Relaxed structures from a DFT study of B on C's site in C (Fd-3m)

They can include metastable forms and reference structures, such as a clean host or a free molecule. Learned potentials proposed many of the starting structures, and made any amorphous part.

A periodic cell (BC255, charge -1), relaxed in HSE06:
256
Lattice="-7.0907 7.0907 7.0907 7.0907 -7.0907 7.0907 7.0907 7.0907 -7.0907" pbc="T T T"
C 6.203 6.204 -6.204
C 7.089 5.319 -5.318
C 5.317 7.091 -5.318
C 6.204 4.432 -4.431
C 4.431 6.205 -4.431
C 3.545 3.545 -3.545
C 7.09 3.545 -3.545
C 5.317 5.318 -3.545
C 3.546 7.092 -3.545
C 2.658 2.659 -2.659
C 6.204 2.658 -2.659
C 4.431 4.432 -2.659
C 7.976 4.432 -2.659
C 2.661 6.207 -2.659
C 6.204 6.205 -2.659
C 4.432 7.978 -2.659
C 2.659 9.75 -2.659
C 3.545 1.773 -1.773
C 7.09 1.772 -1.773
C 1.774 3.547 -1.771
C 5.318 3.544 -1.774
C 8.864 3.544 -1.774
C 3.546 5.319 -1.772
C 7.091 5.317 -1.773
C 1.773 7.092 -1.772
C 5.318 7.091 -1.772
C 3.545 8.864 -1.772
C 2.659 0.887 -0.886
C 6.204 0.886 -0.886
C 9.743 0.888 -0.88
C 0.892 2.657 -0.88
C 4.431 2.659 -0.886
C 7.976 2.659 -0.886
C 2.66 4.432 -0.885
C 6.204 4.429 -0.888
C 0.886 6.206 -0.885
C 4.432 6.204 -0.886
C 2.658 7.978 -0.886
C 3.544 0.001 -0.001
C 7.089 0 0.001
C 10.634 -0.002 0.002
C 1.776 1.774 0.004
C 5.317 1.773 0
C 8.859 1.771 0.004
C 0.001 3.547 0.002
C 3.546 3.546 0.001
C 7.091 3.544 -0.001
C 1.773 5.319 0.001
C 5.319 5.314 -0.003
C 0 7.092 0.001
C 3.546 7.092 0.002
C 1.769 8.865 -0.003
C 2.658 -0.885 0.886
C 6.203 -0.886 0.886
C 9.749 -0.887 0.888
C 0.886 0.887 0.887
C 4.431 0.886 0.887
C 7.974 0.887 0.889
C 11.522 0.886 0.886
C -0.887 2.659 0.886
C 2.661 2.659 0.889
C 6.204 2.659 0.887
C 9.749 2.659 0.887
C 0.886 4.432 0.888
C 4.432 4.432 0.886
C 7.977 4.43 0.886
C -0.887 6.207 0.889
C 2.66 6.205 0.888
C 6.202 6.198 0.88
C 0.886 7.978 0.886
C 4.432 7.978 0.889
C -0.887 9.75 0.887
C 2.652 9.748 0.88
C 0.885 11.523 0.886
C 3.543 -1.771 1.772
C 7.089 -1.774 1.775
C 10.635 -1.774 1.774
C 1.771 0.001 1.773
C 5.317 0 1.773
C 8.862 0 1.774
C -0.001 1.773 1.773
C 3.546 1.773 1.774
C 7.089 1.772 1.774
C 10.636 1.772 1.773
C -1.773 3.545 1.773
C 1.773 3.546 1.774
C 5.318 3.546 1.773
C 8.864 3.544 1.773
C 0 5.319 1.774
C 3.546 5.319 1.775
C 7.092 5.316 1.771
C -1.773 7.092 1.774
C 1.773 7.092 1.775
C 5.327 7.085 1.768
C 0 8.864 1.773
C 3.539 8.873 1.768
C -1.774 10.635 1.774
C 1.77 10.638 1.772
C 2.652 -2.653 2.661
C 6.203 -2.661 2.66
C 9.749 -2.659 2.66
C 0.884 -0.884 2.66
C 4.431 -0.887 2.659
C 7.977 -0.886 2.66
C -0.887 0.887 2.659
C 2.659 0.886 2.659
C 6.203 0.886 2.66
C 9.749 0.886 2.659
C -2.659 2.658 2.659
C 0.886 2.659 2.659
C 4.432 2.659 2.66
C 7.976 2.659 2.659
C -0.887 4.432 2.659
C 2.658 4.432 2.66
C 6.204 4.432 2.659
C -2.66 6.205 2.659
C 0.886 6.204 2.66
C 4.432 6.207 2.66
C -0.887 7.978 2.66
C 2.661 7.978 2.66
C -2.66 9.749 2.66
C 0.886 9.75 2.659
C 1.769 -1.769 3.544
C 5.317 -1.774 3.546
C 8.866 -1.769 3.547
C -0.002 0.001 3.545
C 3.545 0 3.545
C 7.09 0 3.546
C -1.773 1.773 3.546
C 1.772 1.773 3.546
C 5.317 1.773 3.546
C 8.863 1.773 3.546
C -3.545 3.544 3.545
C -0.002 3.544 3.546
C 3.545 3.546 3.546
C 7.09 3.546 3.545
C -1.773 5.318 3.546
C 1.769 5.314 3.547
C 5.318 5.32 3.546
C -3.546 7.091 3.545
C 0 7.091 3.546
C -1.773 8.863 3.546
C 1.774 8.863 3.546
C 7.096 -3.54 3.555
C 3.539 7.085 3.555
C 4.432 -2.661 4.431
C 7.983 -2.653 4.43
C 2.658 -0.886 4.432
C 6.204 -0.887 4.432
C 0.886 0.886 4.432
C 4.432 0.886 4.432
C 7.976 0.886 4.432
C -0.887 2.658 4.432
C 2.659 2.659 4.432
C 6.203 2.659 4.431
C -2.659 4.432 4.432
C 0.884 4.429 4.432
C 4.431 4.432 4.432
C 7.977 4.432 4.432
C -4.432 6.204 4.432
C -0.887 6.204 4.432
C 2.652 6.198 4.43
C 6.203 6.207 4.431
C -2.66 7.978 4.432
C 0.886 7.977 4.432
C 2.661 9.749 4.431
C 6.227 -4.408 4.455
C 4.408 7.954 4.455
C 7.096 -5.309 5.324
C 5.327 -3.54 5.324
C 3.546 -1.774 5.317
C 7.092 -1.771 5.32
C 1.773 0 5.317
C 5.318 0 5.318
C -0.001 1.772 5.319
C 3.546 1.772 5.317
C 7.089 1.773 5.317
C -1.774 3.545 5.319
C 1.771 3.544 5.319
C 5.317 3.546 5.318
C 8.862 3.546 5.317
C -3.546 5.319 5.317
C -0.002 5.317 5.319
C 3.543 5.316 5.32
C 7.089 5.319 5.317
C -1.774 7.092 5.317
C 1.77 7.089 5.32
C 5.308 7.085 5.324
C 3.539 8.854 5.324
C 6.203 -6.203 6.202
C 4.432 -4.433 6.202
C 2.66 -2.66 6.204
C 6.202 -2.653 6.211
C 0.886 -0.887 6.203
C 4.432 -0.886 6.205
C -0.887 0.886 6.205
C 2.661 0.887 6.202
C 6.204 0.886 6.205
C -2.66 2.659 6.205
C 0.886 2.658 6.205
C 4.431 2.659 6.205
C 7.974 2.659 6.202
C -4.433 4.432 6.203
C -0.887 4.432 6.205
C 2.658 4.43 6.205
C 6.203 4.432 6.205
C -2.659 6.207 6.202
C 0.885 6.204 6.205
C 4.433 6.198 6.211
C 7.089 -7.089 7.09
C 5.317 -5.318 7.089
C 3.546 -3.547 7.09
C 1.773 -1.774 7.09
C 5.319 -1.769 7.095
C 0.001 -0.002 7.089
C 3.546 0 7.09
C -1.773 1.773 7.093
C 1.776 1.771 7.087
C 5.317 1.773 7.091
C -3.547 3.547 7.089
C -0.002 3.544 7.092
C 3.544 3.544 7.092
C 7.089 3.546 7.09
C -5.32 5.319 7.09
C -1.775 5.322 7.087
C 1.771 5.317 7.092
C 5.316 5.314 7.095
C 4.432 -2.659 7.977
C 2.66 -0.887 7.977
C 0.892 0.888 7.971
C 4.431 0.886 7.978
C -0.888 2.658 7.98
C 2.659 2.658 7.977
C -2.658 4.438 7.971
C 0.885 4.431 7.979
C 4.431 4.429 7.98
C 3.546 -1.774 8.863
C 1.774 -0.002 8.862
C 0.005 1.763 8.858
C 3.545 1.772 8.864
C 1.771 3.544 8.865
C -1.783 3.551 8.858
C -0.864 0.863 9.727
C 2.658 0.886 9.75
C -2.683 2.682 9.727
C 2.661 -2.661 9.75
C 0.892 -0.893 9.752
C 0.883 2.658 9.751
C 1.776 -1.776 10.635
C 0.005 -0.005 10.627
B -1.773 1.773 10.636
C 1.77 1.773 10.636
C -3.551 3.551 10.627
C 0.883 0.887 11.522
C 1.771 0.002 12.407
C 0.885 -0.885 13.294

A periodic cell (BC255, charge -1), relaxed in DD-r2SCAN (17.3% exact exchange):
256
Lattice="-7.0916 7.0916 7.0916 7.0916 -7.0916 7.0916 7.0916 7.0916 -7.0916" pbc="T T T"
C 6.204 6.205 -6.205
C 7.089 5.32 -5.319
C 5.317 7.092 -5.318
C 6.204 4.432 -4.432
C 4.431 6.205 -4.432
C 3.544 3.546 -3.545
C 7.091 3.546 -3.546
C 5.318 5.319 -3.545
C 3.546 7.093 -3.545
C 2.658 2.659 -2.659
C 6.204 2.659 -2.659
C 4.431 4.432 -2.659
C 7.977 4.432 -2.659
C 2.66 6.207 -2.659
C 6.204 6.205 -2.659
C 4.432 7.979 -2.659
C 2.658 9.751 -2.659
C 3.544 1.773 -1.773
C 7.091 1.772 -1.773
C 1.774 3.547 -1.771
C 5.318 3.545 -1.774
C 8.865 3.544 -1.774
C 3.546 5.32 -1.772
C 7.091 5.318 -1.774
C 1.773 7.093 -1.772
C 5.318 7.092 -1.772
C 3.545 8.865 -1.772
C 2.658 0.887 -0.886
C 6.204 0.887 -0.886
C 9.744 0.888 -0.88
C 0.891 2.658 -0.88
C 4.431 2.659 -0.886
C 7.977 2.659 -0.886
C 2.659 4.433 -0.885
C 6.204 4.43 -0.888
C 0.886 6.206 -0.885
C 4.432 6.205 -0.886
C 2.658 7.979 -0.886
C 3.544 0.001 0
C 7.089 0 0.001
C 10.635 -0.001 0.002
C 1.775 1.775 0.004
C 5.318 1.773 0
C 8.86 1.771 0.004
C 0 3.547 0.002
C 3.546 3.546 0.001
C 7.091 3.545 0
C 1.773 5.32 0.002
C 5.319 5.315 -0.003
C -0.001 7.093 0.001
C 3.546 7.093 0.002
C 1.768 8.866 -0.003
C 2.658 -0.885 0.886
C 6.204 -0.886 0.887
C 9.749 -0.887 0.888
C 0.885 0.887 0.887
C 4.431 0.887 0.887
C 7.975 0.887 0.889
C 11.523 0.886 0.887
C -0.888 2.659 0.887
C 2.66 2.659 0.889
C 6.204 2.659 0.887
C 9.75 2.659 0.887
C 0.886 4.433 0.888
C 4.432 4.432 0.887
C 7.978 4.431 0.886
C -0.888 6.207 0.889
C 2.659 6.206 0.888
C 6.202 6.199 0.881
C 0.885 7.979 0.887
C 4.432 7.979 0.889
C 2.652 9.749 0.881
C -0.888 9.751 0.887
C 0.884 11.525 0.886
C 3.543 -1.771 1.772
C 7.089 -1.774 1.775
C 10.636 -1.774 1.774
C 1.771 0.001 1.773
C 5.317 0 1.774
C 8.862 0 1.774
C -0.001 1.773 1.773
C 3.546 1.773 1.775
C 7.089 1.772 1.775
C 10.636 1.772 1.773
C -1.774 3.546 1.773
C 1.773 3.546 1.774
C 5.318 3.546 1.774
C 8.864 3.545 1.773
C -0.001 5.32 1.774
C 3.546 5.32 1.775
C 7.092 5.317 1.772
C -1.774 7.093 1.775
C 1.773 7.093 1.775
C 5.327 7.086 1.768
C -0.001 8.865 1.774
C 3.539 8.874 1.768
C -1.775 10.636 1.775
C 1.77 10.639 1.772
C 2.652 -2.653 2.662
C 6.203 -2.662 2.661
C 9.75 -2.659 2.66
C 0.883 -0.884 2.66
C 4.431 -0.887 2.66
C 7.977 -0.886 2.66
C -0.888 0.887 2.66
C 2.658 0.887 2.66
C 6.204 0.886 2.66
C 9.75 0.887 2.66
C -2.66 2.659 2.66
C 0.885 2.659 2.66
C 4.432 2.659 2.66
C 7.977 2.659 2.66
C -0.888 4.432 2.66
C 2.658 4.432 2.66
C 6.204 4.433 2.66
C -2.66 6.205 2.66
C 0.885 6.205 2.66
C 4.432 6.207 2.661
C -0.888 7.979 2.66
C 2.66 7.979 2.661
C -2.661 9.75 2.66
C 0.886 9.751 2.66
C 1.768 -1.769 3.544
C 5.318 -1.775 3.546
C 8.867 -1.769 3.548
C -0.002 0.001 3.546
C 3.545 0 3.546
C 7.09 0 3.547
C -1.774 1.773 3.546
C 1.772 1.773 3.546
C 5.318 1.773 3.546
C 8.863 1.773 3.546
C -3.546 3.545 3.546
C -0.002 3.545 3.547
C 3.545 3.546 3.547
C 7.09 3.546 3.546
C -1.774 5.319 3.546
C 1.768 5.315 3.548
C 5.318 5.32 3.546
C -3.547 7.092 3.546
C -0.001 7.092 3.547
C -1.774 8.865 3.546
C 1.773 8.865 3.546
C 7.096 -3.541 3.556
C 3.539 7.086 3.556
C 4.432 -2.662 4.432
C 7.983 -2.653 4.431
C 2.658 -0.886 4.432
C 6.204 -0.887 4.433
C 0.885 0.887 4.433
C 4.432 0.886 4.432
C 7.977 0.887 4.433
C -0.888 2.659 4.433
C 2.658 2.659 4.433
C 6.204 2.659 4.432
C -2.66 4.432 4.433
C 0.883 4.43 4.432
C 4.431 4.433 4.433
C 7.977 4.432 4.432
C -4.433 6.205 4.432
C -0.888 6.205 4.433
C 2.652 6.199 4.431
C 6.203 6.207 4.432
C -2.661 7.979 4.432
C 0.886 7.978 4.433
C 2.66 9.75 4.432
C 6.227 -4.41 4.455
C 4.409 7.956 4.455
C 7.096 -5.309 5.324
C 5.327 -3.541 5.324
C 3.546 -1.774 5.318
C 7.092 -1.771 5.321
C 1.773 0 5.318
C 5.318 0 5.319
C -0.001 1.772 5.319
C 3.546 1.772 5.318
C 7.089 1.773 5.318
C -1.774 3.546 5.319
C 1.771 3.545 5.32
C 5.317 3.546 5.319
C 8.862 3.546 5.318
C -3.547 5.32 5.318
C -0.002 5.318 5.32
C 3.543 5.317 5.321
C 7.089 5.32 5.318
C -1.775 7.093 5.318
C 1.77 7.09 5.321
C 5.308 7.086 5.324
C 3.539 8.855 5.324
C 6.203 -6.204 6.203
C 4.432 -4.433 6.203
C 2.659 -2.661 6.205
C 6.202 -2.653 6.212
C 0.886 -0.887 6.204
C 4.432 -0.886 6.206
C -0.888 0.886 6.206
C 2.66 0.887 6.204
C 6.204 0.887 6.206
C -2.661 2.659 6.206
C 0.885 2.659 6.206
C 4.431 2.659 6.206
C 7.975 2.659 6.204
C -4.434 4.433 6.204
C -0.888 4.432 6.206
C 2.658 4.431 6.206
C 6.204 4.432 6.206
C -2.66 6.207 6.204
C 0.884 6.205 6.206
C 4.433 6.199 6.212
C 7.089 -7.09 7.091
C 5.318 -5.319 7.091
C 3.546 -3.547 7.091
C 1.773 -1.774 7.091
C 5.319 -1.769 7.096
C 0 -0.001 7.09
C 3.546 0 7.091
C -1.774 1.773 7.094
C 1.775 1.771 7.089
C 5.318 1.773 7.092
C -3.548 3.547 7.09
C -0.003 3.544 7.093
C 3.544 3.545 7.093
C 7.089 3.546 7.091
C -5.321 5.32 7.091
C -1.776 5.322 7.089
C 1.771 5.318 7.093
C 5.316 5.315 7.096
C 4.432 -2.659 7.979
C 2.659 -0.887 7.978
C 0.891 0.888 7.972
C 4.431 0.887 7.979
C -0.889 2.658 7.981
C 2.658 2.659 7.978
C -2.659 4.438 7.972
C 0.884 4.431 7.98
C 4.431 4.43 7.981
C 3.546 -1.774 8.865
C 1.774 -0.001 8.864
C 0.004 1.763 8.86
C 3.544 1.772 8.865
C 1.77 3.544 8.867
C -1.784 3.551 8.86
C -0.865 0.864 9.729
C -2.683 2.682 9.729
C 2.66 -2.662 9.752
C 0.891 -0.893 9.753
C 2.658 0.886 9.751
C 0.883 2.658 9.752
C 1.775 -1.776 10.636
C 0.004 -0.005 10.628
B -1.774 1.773 10.638
C 1.77 1.773 10.638
C -3.552 3.551 10.628
C 0.883 0.887 11.523
C 1.77 0.002 12.409
C 0.884 -0.885 13.296

A periodic cell (BC255, charge -1), relaxed in r2SCAN:
256
Lattice="-7.1201 7.1201 7.1201 7.1201 -7.1201 7.1201 7.1201 7.1201 -7.1201" pbc="T T T"
C 6.228 6.23 -6.229
C 7.118 5.341 -5.34
C 5.338 7.12 -5.34
C 6.229 4.45 -4.449
C 4.449 6.23 -4.449
C 3.559 3.56 -3.559
C 7.119 3.56 -3.56
C 5.339 5.34 -3.56
C 3.56 7.121 -3.559
C 2.668 2.67 -2.669
C 6.229 2.67 -2.67
C 4.449 4.45 -2.67
C 8.009 4.45 -2.67
C 2.671 6.232 -2.67
C 6.229 6.23 -2.67
C 4.449 8.011 -2.669
C 2.669 9.79 -2.67
C 3.559 1.78 -1.78
C 7.119 1.78 -1.78
C 1.781 3.562 -1.778
C 5.339 3.559 -1.781
C 8.9 3.558 -1.781
C 3.56 5.341 -1.779
C 7.119 5.339 -1.781
C 1.78 7.121 -1.779
C 5.339 7.12 -1.779
C 3.559 8.901 -1.779
C 2.669 0.891 -0.889
C 6.229 0.89 -0.89
C 9.783 0.892 -0.883
C 0.895 2.668 -0.883
C 4.449 2.67 -0.89
C 8.009 2.67 -0.889
C 6.229 4.448 -0.892
C 2.67 4.451 -0.889
C 0.889 6.231 -0.889
C 4.449 6.23 -0.89
C 2.669 8.011 -0.89
C 3.558 0.001 0
C 7.118 0 0.001
C 10.677 -0.002 0.002
C 1.782 1.782 0.004
C 5.339 1.78 0
C 8.895 1.778 0.004
C 0 3.562 0.002
C 3.56 3.56 0.001
C 7.119 3.559 0
C 1.78 5.341 0.002
C 5.341 5.337 -0.003
C -0.001 7.121 0.001
C 3.561 7.122 0.002
C 1.775 8.902 -0.003
C 2.668 -0.889 0.89
C 6.228 -0.89 0.89
C 9.788 -0.891 0.892
C 0.889 0.891 0.891
C 4.449 0.89 0.891
C 8.007 0.89 0.893
C 11.569 0.89 0.89
C -0.891 2.67 0.89
C 2.671 2.67 0.893
C 6.229 2.67 0.891
C 9.789 2.67 0.891
C 4.449 4.45 0.89
C 8.01 4.449 0.89
C 0.889 4.451 0.892
C -0.891 6.232 0.893
C 2.67 6.231 0.892
C 6.227 6.224 0.884
C 0.889 8.011 0.89
C 4.45 8.011 0.893
C -0.891 9.79 0.891
C 2.663 9.788 0.884
C 0.888 11.571 0.89
C 3.557 -1.778 1.779
C 7.117 -1.781 1.782
C 10.679 -1.781 1.782
C 1.778 0.001 1.78
C 5.338 0 1.781
C 8.898 0 1.782
C -0.001 1.78 1.78
C 3.56 1.781 1.782
C 7.118 1.78 1.782
C 10.679 1.78 1.78
C -1.781 3.56 1.78
C 1.78 3.56 1.782
C 5.339 3.56 1.781
C 8.9 3.559 1.78
C -0.001 5.341 1.782
C 3.561 5.341 1.782
C 7.12 5.338 1.779
C -1.781 7.121 1.782
C 1.78 7.122 1.782
C 5.349 7.115 1.776
C -0.001 8.901 1.781
C 3.554 8.91 1.776
C -1.782 10.679 1.782
C 1.777 10.682 1.779
C 2.663 -2.664 2.672
C 6.228 -2.672 2.672
C 9.789 -2.67 2.671
C 0.887 -0.888 2.671
C 4.449 -0.89 2.67
C 8.009 -0.89 2.671
C -0.892 0.89 2.67
C 2.669 0.89 2.671
C 6.228 0.89 2.671
C 9.789 0.89 2.671
C -2.671 2.67 2.67
C 0.889 2.67 2.671
C 4.449 2.67 2.671
C 8.009 2.67 2.671
C -0.891 4.45 2.671
C 2.669 4.45 2.671
C 6.229 4.45 2.67
C -2.671 6.23 2.671
C 0.889 6.23 2.671
C 4.45 6.232 2.672
C -0.891 8.011 2.671
C 2.671 8.011 2.672
C -2.671 9.79 2.671
C 0.889 9.79 2.67
C 7.124 -3.555 3.57
C 1.775 -1.777 3.559
C 5.339 -1.782 3.561
C 8.902 -1.777 3.562
C -0.002 0.001 3.56
C 3.559 0 3.56
C 7.119 0 3.561
C -1.781 1.78 3.561
C 1.779 1.78 3.56
C 5.339 1.78 3.561
C 8.899 1.78 3.561
C -3.56 3.559 3.56
C -0.002 3.559 3.561
C 3.559 3.56 3.561
C 7.119 3.56 3.56
C -1.781 5.34 3.561
C 1.775 5.337 3.562
C 5.339 5.342 3.561
C -3.561 7.12 3.56
C -0.001 7.12 3.561
C 3.554 7.115 3.57
C -1.781 8.9 3.56
C 1.78 8.9 3.561
C 4.45 -2.672 4.449
C 8.015 -2.664 4.449
C 2.663 6.224 4.449
C 6.228 6.232 4.449
C 2.671 9.789 4.449
C 6.251 -4.428 4.472
C 2.669 -0.89 4.45
C 6.229 -0.89 4.451
C 0.889 0.89 4.45
C 4.449 0.89 4.45
C 8.009 0.89 4.45
C -0.892 2.67 4.451
C 2.669 2.67 4.45
C 6.228 2.67 4.45
C -2.671 4.45 4.45
C 0.887 4.448 4.45
C 8.009 4.45 4.45
C 4.449 4.45 4.451
C -4.451 6.23 4.45
C -0.891 6.23 4.45
C -2.671 8.011 4.45
C 0.889 8.01 4.451
C 4.427 7.988 4.472
C 7.124 -5.33 5.346
C 5.349 -3.555 5.346
C 3.561 -1.781 5.339
C 7.12 -1.778 5.342
C 1.78 0 5.339
C 5.339 0 5.34
C -0.001 1.78 5.341
C 3.56 1.78 5.339
C 7.118 1.78 5.339
C -1.782 3.56 5.341
C 1.778 3.559 5.341
C 5.338 3.56 5.34
C 8.898 3.56 5.339
C -3.562 5.341 5.339
C -0.002 5.339 5.341
C 3.557 5.338 5.342
C 7.117 5.341 5.339
C -1.782 7.121 5.339
C 1.777 7.119 5.342
C 5.329 7.115 5.346
C 3.554 8.89 5.346
C 6.228 -6.229 6.228
C 4.45 -4.451 6.228
C 2.67 -2.671 6.229
C 6.227 -2.664 6.237
C 0.889 -0.891 6.229
C 4.449 -0.89 6.231
C -0.891 0.89 6.231
C 2.671 0.89 6.228
C 6.229 0.89 6.23
C -2.671 2.67 6.231
C 0.889 2.67 6.23
C 4.449 2.67 6.23
C 8.007 2.67 6.228
C 2.668 4.449 6.231
C 6.228 4.45 6.231
C -4.452 4.451 6.229
C -0.892 4.45 6.23
C -2.671 6.232 6.228
C 0.888 6.229 6.231
C 4.451 6.224 6.237
C 7.117 -7.118 7.119
C 5.339 -5.34 7.119
C 3.561 -3.562 7.119
C 1.78 -1.781 7.119
C 5.341 -1.777 7.124
C 0 -0.002 7.119
C 3.56 0 7.12
C -1.781 1.78 7.122
C 1.782 1.778 7.117
C 5.339 1.78 7.121
C -3.563 3.562 7.119
C -0.003 3.558 7.122
C 3.558 3.559 7.121
C 7.118 3.56 7.12
C -5.342 5.341 7.119
C -1.783 5.343 7.117
C 1.778 5.339 7.122
C 5.337 5.337 7.124
C 4.449 -2.67 8.011
C 2.67 -0.891 8.01
C 0.895 0.892 8.005
C 4.449 0.89 8.011
C -0.892 2.669 8.013
C 2.669 2.67 8.01
C 0.888 4.449 8.012
C 4.449 4.448 8.013
C -2.669 4.456 8.004
C 3.56 -1.781 8.9
C 1.781 -0.002 8.899
C 0.004 1.77 8.896
C 3.559 1.78 8.901
C -1.791 3.565 8.896
C 1.778 3.558 8.902
C 2.671 -2.672 9.791
C 0.895 -0.896 9.792
C -0.869 0.868 9.769
C 2.669 0.89 9.79
C -2.693 2.692 9.769
C 0.887 2.669 9.792
C 1.782 -1.783 10.679
C 0.004 -0.005 10.671
B -1.781 1.78 10.681
C 1.777 1.78 10.681
C -3.566 3.565 10.671
C 0.887 0.891 11.57
C 1.777 0.002 12.459
C 0.888 -0.889 13.349
